Relaxed crystal structures

Cu14ZnIn (P4/mmm), relaxed in r2SCAN:
{"group": "P4/mmm", "cell": {"a": 5.197, "c": 7.204}, "sites": [["Cu", "1a", 0, 0, 0], ["Cu", "1c", 0.5, 0.5, 0], ["Cu", "2e", 0, 0.5, 0.5], ["Cu", "2f", 0, 0.5, 0], ["Cu", "8r", 0.245, 0.245, 0.2394], ["Zn", "1b", 0, 0, 0.5], ["In", "1d", 0.5, 0.5, 0.5]]}

Ho5ZnIn4 (P4/mmm), relaxed in r2SCAN:
{"group": "P4/mmm", "cell": {"a": 3.548, "c": 19.825}, "sites": [["Ho", "1a", 0, 0, 0], ["Ho", "2g", 0, 0, 0.2083], ["Ho", "2g", 0, 0, 0.4138], ["Zn", "1d", 0.5, 0.5, 0.5], ["In", "2h", 0.5, 0.5, 0.1045], ["In", "2h", 0.5, 0.5, 0.3123]]}

ZnIn2As2Se (Imm2), relaxed in r2SCAN:
{"group": "Imm2", "cell": {"a": 4.243, "b": 12.685, "c": 5.936}, "sites": [["Zn", "2a", 0, 0, 0], ["In", "4d", 0, 0.3294, 0.01], ["Se", "2b", 0, 0.5, 0.7379], ["As", "4d", 0, 0.1576, 0.7655]]}
